Relaxed surfaces of CsRu8Si6As2 (P4/mmm)

Miller indices refer to the conventional cell with roughly a = 4.1 Å, c = 16.1 Å. A slab's termination, or an adsorbate's site, needn't be the most stable one. Unless it was free, the lattice is the bulk crystal's, which may come from another functional.

A (001) slab (4 As, 2 Cs, 16 Ru and 12 Si atoms), relaxed in r2SCAN:
34
Lattice="5.8005 0 0 0 5.8005 0 0 0 32.4813" pbc="T T F"
Cs 2.9 0 8.453
As 0 0 10.438
As 2.9 2.9 10.438
Ru 1.447 1.453 11.927
Ru 4.353 1.453 11.927
Ru 1.447 4.348 11.927
Ru 4.353 4.348 11.927
Si 2.9 0 13.162
Si 0 2.9 13.173
Si 0 0 13.345
Si 2.9 2.9 13.345
Ru 1.451 1.449 14.8
Ru 4.35 1.449 14.8
Ru 1.451 4.351 14.8
Ru 4.35 4.351 14.8
Si 0 0 16.241
Si 2.9 0 16.243
Si 0 2.9 16.238
Si 2.9 2.9 16.241
Ru 1.449 1.451 17.681
Ru 4.351 1.451 17.681
Ru 1.449 4.35 17.681
Ru 4.351 4.35 17.681
Si 0 0 19.137
Si 2.9 2.9 19.137
Si 2.9 0 19.309
Si 0 2.9 19.32
Ru 1.453 1.447 20.554
Ru 4.348 1.447 20.554
Ru 1.453 4.353 20.554
Ru 4.348 4.353 20.554
As 0 0 22.043
As 2.9 2.9 22.043
Cs 0 2.9 24.028

A (101) slab (6 As, 3 Cs, 24 Ru and 18 Si atoms), relaxed in r2SCAN with the first 21 atoms held:
51
Lattice="4.1016 0 0 0 16.6155 0 0 0 28.8073" pbc="T T F"
Ru 0 9.903 12.165
Ru 2.051 2.156 12.308
Si 2.051 11.108 12.472
As 0 3.571 12.668
Ru 0 12.69 12.875
Si 2.051 14.084 13.23
Ru 0 15.479 13.585
As 0 7.982 13.792
Si 2.051 0.445 13.988
Ru 2.051 9.397 14.152
Ru 0 1.65 14.295
Si 0 10.777 14.504
Ru 2.051 12.183 14.862
Cs 2.051 5.27 15.217
Si 0 13.578 15.217
Ru 2.051 14.973 15.572
Si 0 16.379 15.931
Ru 0 8.89 16.139
Ru 2.051 1.144 16.282
Si 2.051 10.096 16.446
As 0 2.559 16.643
Ru 0 11.039 8.315
Si 2.051 12.243 8.534
Ru 0 13.737 8.97
Si 2.051 15.124 9.275
Ru 0 16.497 9.671
As 0 9.108 9.768
Si 2.051 1.408 10.007
Ru 2.051 10.44 10.189
Ru 0 2.575 10.425
Si 0 11.871 10.529
Ru 2.051 13.212 10.934
Cs 2.051 6.343 11.026
Si 0 14.624 11.213
Ru 2.051 15.978 11.646
Si 0 0.751 11.933
Ru 0 11.694 16.797
Si 2.051 13.043 17.195
Ru 0 14.49 17.517
Si 2.051 15.993 17.918
As 0 7.116 17.971
Ru 2.051 8.42 18.108
Ru 0 0.653 18.27
Si 0 9.775 18.574
Ru 2.051 11.136 18.716
Si 0 12.482 19.215
Cs 2.051 4.042 19.398
Ru 2.051 13.888 19.429
Si 0 15.102 19.988
Ru 2.051 16.541 20.187
As 0 1.043 20.733

A (113) slab (10 As, 5 Cs, 40 Ru and 30 Si atoms), relaxed in r2SCAN with the first 29 atoms held:
85
Lattice="5.8005 0 0 2.9003 18.3018 0 0 0 29.1378" pbc="T T F"
Ru 4.35 9.68 12.518
Ru 7.251 9.68 12.518
Ru 4.35 16.121 12.702
Ru 7.251 16.121 12.702
As 2.9 7.706 13.099
Si 2.9 14.165 13.293
Si 5.801 14.165 13.293
As 5.801 2.323 13.487
Ru 4.35 12.21 13.885
Ru 7.251 12.21 13.885
Ru 1.45 0.349 14.069
Ru 4.35 0.349 14.069
Si 5.801 10.085 14.385
Si 2.9 10.243 14.47
Cs 2.9 4.325 14.569
Si 5.801 16.709 14.667
Si 2.9 16.867 14.753
Ru 1.45 8.301 15.069
Ru 4.35 8.301 15.069
Ru 4.35 14.742 15.253
Ru 7.251 14.742 15.253
As 5.801 6.327 15.651
Si 2.9 12.787 15.845
Si 5.801 12.787 15.845
As 2.9 0.944 16.039
Ru 4.35 10.831 16.436
Ru 7.251 10.831 16.436
Ru 4.35 17.272 16.62
Ru 7.251 17.272 16.62
As 5.801 4.469 8.141
Si 2.9 16.673 8.413
Cs 2.9 7.064 8.852
Ru 4.391 14.877 8.907
Ru 7.21 14.877 8.907
Ru 1.547 2.977 9.067
Ru 4.254 2.977 9.067
Si 2.9 13.067 9.3
Si 2.9 0.998 9.416
Si 5.801 12.881 9.395
Si 5.801 1.31 9.751
Ru 4.311 11.126 10.002
Ru 7.29 11.126 10.002
Ru 4.345 17.551 10.144
Ru 7.256 17.551 10.144
As 5.801 9.18 10.458
Si 2.9 15.481 10.731
Si 5.801 15.585 10.709
As 2.9 3.724 10.93
Ru 4.348 13.581 11.404
Ru 7.253 13.581 11.404
Ru 1.455 1.751 11.579
Ru 4.346 1.751 11.579
Cs 5.801 5.75 11.889
Si 2.9 11.511 11.898
Si 5.801 11.637 11.884
Si 2.9 18.076 12.05
Si 5.801 18.254 12.209
Si 2.9 8.731 16.987
Si 5.801 8.845 17.006
Cs 5.801 2.902 17.246
Si 2.9 15.294 17.254
Si 5.801 15.455 17.265
Ru 1.458 6.908 17.569
Ru 4.343 6.908 17.569
Ru 4.355 13.363 17.727
Ru 7.246 13.363 17.727
As 2.9 4.898 18.238
Si 2.9 11.449 18.386
Si 5.801 11.398 18.454
As 2.9 17.775 18.664
Ru 4.35 9.401 18.965
Ru 7.251 9.401 18.965
Ru 4.348 15.805 19.138
Ru 7.253 15.805 19.138
Si 5.801 7.378 19.418
Si 2.9 7.616 19.649
Si 2.9 13.971 19.81
Si 5.801 13.99 19.815
Ru 1.535 5.663 20.071
Ru 4.266 5.663 20.071
Ru 4.365 12.079 20.227
Ru 7.236 12.079 20.227
Cs 2.9 1.561 20.299
Si 2.9 10.269 20.719
As 5.801 4.13 20.952

A (100) slab (6 As, 3 Cs, 24 Ru and 18 Si atoms), relaxed in r2SCAN with the first 17 atoms held:
51
Lattice="4.1016 0 0 0 16.1013 0 0 0 26.634" pbc="T T F"
Si 2.051 0 12.292
Ru 0 1.439 12.292
Si 2.051 3.071 12.292
Ru 0 4.315 12.292
Cs 2.051 8.051 12.292
Ru 0 11.786 12.292
Si 2.051 13.03 12.292
Ru 0 14.662 12.292
Si 0 0 14.342
Ru 2.051 1.439 14.342
Si 0 2.891 14.342
Ru 2.051 4.315 14.342
As 0 5.775 14.342
As 0 10.327 14.342
Ru 2.051 11.786 14.342
Si 0 13.21 14.342
Ru 2.051 14.662 14.342
Cs 2.051 8.051 8.061
Si 2.051 0 8.204
Ru 0 1.428 8.248
Si 2.051 3.006 8.21
Si 2.051 13.095 8.21
Ru 0 14.673 8.248
Ru 0 4.229 8.308
Ru 0 11.872 8.308
Si 0 0 10.202
Si 0 2.844 10.224
As 0 5.768 10.201
As 0 10.334 10.201
Si 0 13.257 10.224
Ru 2.051 1.432 10.285
Ru 2.051 4.318 10.262
Ru 2.051 11.784 10.262
Ru 2.051 14.669 10.285
Ru 0 1.446 16.341
Ru 0 14.655 16.341
Si 2.051 0 16.385
Si 2.051 3.025 16.368
Ru 0 4.329 16.392
Ru 0 11.772 16.392
Si 2.051 13.076 16.368
Cs 2.051 8.051 16.782
Ru 2.051 1.412 18.338
Ru 2.051 14.689 18.338
Ru 2.051 4.159 18.42
Ru 2.051 11.943 18.42
Si 0 0 18.498
Si 0 2.718 18.574
Si 0 13.383 18.574
As 0 5.347 18.697
As 0 10.754 18.697

A (201) slab (12 As, 6 Cs, 48 Ru and 36 Si atoms), relaxed in r2SCAN with the first 36 atoms held:
102
Lattice="4.1016 0 0 0 32.4628 0 0 0 28.2987" pbc="T T F"
As 0 21.183 11.971
Cs 2.051 7.209 12.259
As 0 25.698 12.546
Ru 0 10.915 12.731
Ru 2.051 27.146 12.731
Si 2.051 12.148 12.888
Si 0 28.559 12.911
Ru 0 13.767 13.094
Ru 2.051 29.999 13.094
Si 2.051 15.195 13.276
Si 0 31.426 13.276
Ru 2.051 0.391 13.458
Ru 0 16.623 13.458
Si 0 1.831 13.641
Si 2.051 18.242 13.664
Ru 2.051 3.244 13.821
Ru 0 19.475 13.821
As 0 4.692 14.006
Cs 2.051 23.181 14.293
As 0 9.207 14.581
Ru 2.051 10.656 14.765
Ru 0 26.887 14.765
Si 0 12.068 14.945
Si 2.051 28.121 14.922
Ru 2.051 13.508 15.128
Ru 0 29.74 15.128
Si 0 14.936 15.31
Si 2.051 31.167 15.31
Ru 0 0.132 15.492
Ru 2.051 16.363 15.492
Si 2.051 1.751 15.698
Si 0 17.804 15.676
Ru 0 2.985 15.855
Ru 2.051 19.216 15.855
As 0 20.664 16.04
Cs 2.051 6.691 16.327
Cs 2.051 7.753 8.153
As 0 26.718 8.291
Ru 2.051 27.881 8.705
Si 0 29.338 8.722
Ru 0 11.505 8.794
Si 2.051 12.729 8.85
Ru 0 14.297 9.084
Ru 2.051 30.604 9.13
Si 2.051 15.718 9.227
Si 0 32.027 9.169
Ru 0 17.134 9.449
Ru 2.051 0.955 9.503
Si 0 2.329 9.475
Si 2.051 18.708 9.618
Ru 2.051 3.726 9.778
As 0 5.053 9.767
Ru 0 19.908 9.879
Cs 2.051 23.851 9.962
As 0 9.727 10.475
Ru 2.051 11.171 10.718
Ru 0 27.384 10.698
Si 0 12.638 10.865
Si 2.051 28.695 10.891
Ru 2.051 14.034 11.103
Ru 0 30.235 11.104
Si 0 15.463 11.203
Si 2.051 31.71 11.246
Ru 0 0.635 11.477
Ru 2.051 16.874 11.467
Si 2.051 2.244 11.627
Si 0 18.281 11.589
Ru 0 3.5 11.783
Ru 2.051 19.74 11.817
As 0 25.176 16.656
Ru 0 10.388 16.797
Ru 2.051 26.619 16.776
Si 2.051 11.678 16.94
Si 0 28.071 16.999
Ru 0 13.251 17.11
Ru 2.051 29.479 17.115
Si 2.051 14.674 17.339
Si 0 30.883 17.378
Ru 0 16.118 17.477
Ru 2.051 32.317 17.481
Si 0 1.239 17.72
Si 2.051 17.678 17.706
Ru 2.051 2.702 17.877
Ru 0 18.971 17.891
As 0 4.075 18.124
Cs 2.051 22.524 18.635
Ru 0 26.453 18.725
Ru 2.051 10.275 18.821
As 0 9.062 18.934
Si 2.051 27.657 18.976
Ru 2.051 13.015 19.094
Ru 0 29.217 19.137
Si 0 11.69 19.156
Si 0 14.402 19.43
Si 2.051 30.626 19.363
Ru 2.051 15.822 19.454
Ru 0 32.043 19.494
Si 2.051 1.12 19.74
Ru 0 2.344 19.811
Si 0 17.095 19.85
Ru 2.051 18.541 19.885
As 0 19.708 20.29

A (203) slab (12 As, 6 Cs, 48 Ru and 36 Si atoms), relaxed in r2SCAN with the first 59 atoms held:
102
Lattice="4.1016 0 0 0 34.4734 0 0 0 31.4756" pbc="T T F"
Ru 2.051 9.546 12.543
Ru 0 26.783 12.543
Ru 0 15.653 12.681
Ru 2.051 32.89 12.681
Si 2.051 27.944 12.986
Cs 2.051 5.324 13.125
Si 0 10.876 13.051
Si 0 34.246 13.199
Si 2.051 17.178 13.263
Ru 2.051 12.232 13.569
Ru 0 29.469 13.569
Ru 2.051 1.103 13.707
Ru 0 18.339 13.707
As 0 24.687 13.937
Si 0 13.577 14.083
Si 2.051 30.813 14.083
As 0 2.466 14.228
Ru 0 8.814 14.458
Ru 2.051 26.051 14.458
Ru 2.051 14.921 14.596
Ru 0 32.158 14.596
Si 2.051 9.976 14.902
Cs 2.051 21.829 15.041
Si 0 27.381 14.967
Si 0 16.277 15.115
Si 2.051 33.682 15.179
Ru 0 11.5 15.485
Ru 2.051 28.737 15.485
Ru 0 0.371 15.623
Ru 2.051 17.607 15.623
As 0 6.718 15.853
Si 2.051 12.845 15.998
Si 0 30.081 15.998
As 0 18.971 16.144
Ru 2.051 8.082 16.374
Ru 0 25.319 16.374
Ru 0 14.189 16.512
Ru 2.051 31.426 16.512
Si 2.051 26.48 16.818
Si 0 9.412 16.882
Cs 2.051 3.86 16.956
Si 0 32.782 17.03
Si 2.051 15.714 17.095
Ru 2.051 10.768 17.4
Ru 0 28.005 17.4
Ru 0 16.875 17.539
Ru 2.051 34.112 17.539
As 0 23.223 17.769
Si 0 12.113 17.914
Si 2.051 29.349 17.914
As 0 1.002 18.06
Ru 0 7.35 18.29
Ru 2.051 24.587 18.29
Ru 2.051 13.457 18.428
Ru 0 30.694 18.428
Si 2.051 8.512 18.734
Si 0 25.917 18.798
Si 0 14.813 18.946
Cs 2.051 20.365 18.872
As 0 10.23 8.097
Ru 2.051 11.273 8.795
Cs 2.051 7.461 9.064
Si 0 12.648 9.168
Ru 2.051 13.791 9.866
As 0 26.591 10.042
Si 0 15.152 10.22
Ru 0 10.305 10.616
Ru 2.051 27.662 10.676
Ru 2.051 16.44 10.871
Cs 2.051 23.518 11.04
Si 2.051 11.503 11.124
Si 0 29.077 11.06
Si 0 17.768 11.182
Ru 0 12.957 11.698
Ru 2.051 30.219 11.734
Ru 2.051 19.052 11.818
As 0 8.176 11.967
As 0 20.327 12.098
Si 0 31.598 12.109
Si 2.051 14.355 12.175
Si 2.051 32.219 18.997
Ru 0 10.008 19.244
Ru 2.051 27.289 19.263
Ru 2.051 16.154 19.445
Ru 0 33.397 19.447
Si 2.051 11.35 19.804
Si 0 28.573 19.851
As 0 17.431 20.012
Ru 0 23.95 20.112
Ru 0 12.701 20.269
Ru 2.051 29.957 20.298
Si 2.051 25.062 20.661
Si 2.051 14.161 20.87
Si 0 31.229 20.856
Ru 0 15.329 21.234
Ru 0 26.533 21.157
Ru 2.051 32.633 21.34
Si 2.051 27.85 21.715
As 0 33.873 21.89
Ru 0 29.191 22.178
Si 2.051 30.649 22.769
Ru 0 31.817 23.144

A (203) slab (12 As, 6 Cs, 48 Ru and 36 Si atoms), relaxed in r2SCAN with the first 59 atoms held:
102
Lattice="4.1016 0 0 0 34.4734 0 0 0 31.4756" pbc="T T F"
Ru 2.051 9.546 12.543
Ru 0 26.783 12.543
Ru 0 15.653 12.681
Ru 2.051 32.89 12.681
Si 2.051 27.944 12.986
Cs 2.051 5.324 13.125
Si 0 10.876 13.051
Si 0 34.246 13.199
Si 2.051 17.178 13.263
Ru 2.051 12.232 13.569
Ru 0 29.469 13.569
Ru 2.051 1.103 13.707
Ru 0 18.339 13.707
As 0 24.687 13.937
Si 0 13.577 14.083
Si 2.051 30.813 14.083
As 0 2.466 14.228
Ru 0 8.814 14.458
Ru 2.051 26.051 14.458
Ru 2.051 14.921 14.596
Ru 0 32.158 14.596
Si 2.051 9.976 14.902
Cs 2.051 21.829 15.041
Si 0 27.381 14.967
Si 0 16.277 15.115
Si 2.051 33.682 15.179
Ru 0 11.5 15.485
Ru 2.051 28.737 15.485
Ru 0 0.371 15.623
Ru 2.051 17.607 15.623
As 0 6.718 15.853
Si 2.051 12.845 15.998
Si 0 30.081 15.998
As 0 18.971 16.144
Ru 2.051 8.082 16.374
Ru 0 25.319 16.374
Ru 0 14.189 16.512
Ru 2.051 31.426 16.512
Si 2.051 26.48 16.818
Si 0 9.412 16.882
Cs 2.051 3.86 16.956
Si 0 32.782 17.03
Si 2.051 15.714 17.095
Ru 2.051 10.768 17.4
Ru 0 28.005 17.4
Ru 0 16.875 17.539
Ru 2.051 34.112 17.539
As 0 23.223 17.769
Si 0 12.113 17.914
Si 2.051 29.349 17.914
As 0 1.002 18.06
Ru 0 7.35 18.29
Ru 2.051 24.587 18.29
Ru 2.051 13.457 18.428
Ru 0 30.694 18.428
Si 2.051 8.512 18.734
Si 0 25.917 18.798
Si 0 14.813 18.946
Cs 2.051 20.365 18.872
As 0 10.374 8.119
Ru 2.051 11.328 8.839
Si 0 12.761 9.129
Ru 2.051 13.836 9.856
As 0 26.601 10.038
Si 0 15.195 10.212
Ru 0 10.282 10.617
Ru 2.051 27.663 10.677
Ru 2.051 16.462 10.879
Cs 2.051 23.516 11.026
Si 2.051 11.491 11.148
Si 0 29.078 11.059
Si 0 17.79 11.185
Ru 0 12.94 11.676
Ru 2.051 30.217 11.735
Ru 2.051 19.068 11.829
As 0 8.238 11.984
As 0 20.342 12.111
Si 0 31.598 12.111
Si 2.051 14.359 12.173
Si 2.051 32.212 19.006
Ru 0 10.01 19.248
Ru 2.051 27.28 19.259
Ru 2.051 16.154 19.444
Ru 0 33.379 19.463
Si 2.051 11.35 19.806
Si 0 28.572 19.85
As 0 17.433 20.012
Ru 0 23.949 20.111
Ru 0 12.704 20.268
Ru 2.051 29.941 20.29
Si 2.051 25.063 20.661
Cs 2.051 2.055 20.87
Si 2.051 14.162 20.873
Si 0 31.235 20.851
Ru 0 15.33 21.234
Ru 0 26.533 21.157
Ru 2.051 32.601 21.358
Si 2.051 27.853 21.713
As 0 33.895 21.945
Ru 0 29.194 22.18
Si 2.051 30.62 22.801
Ru 0 31.791 23.147
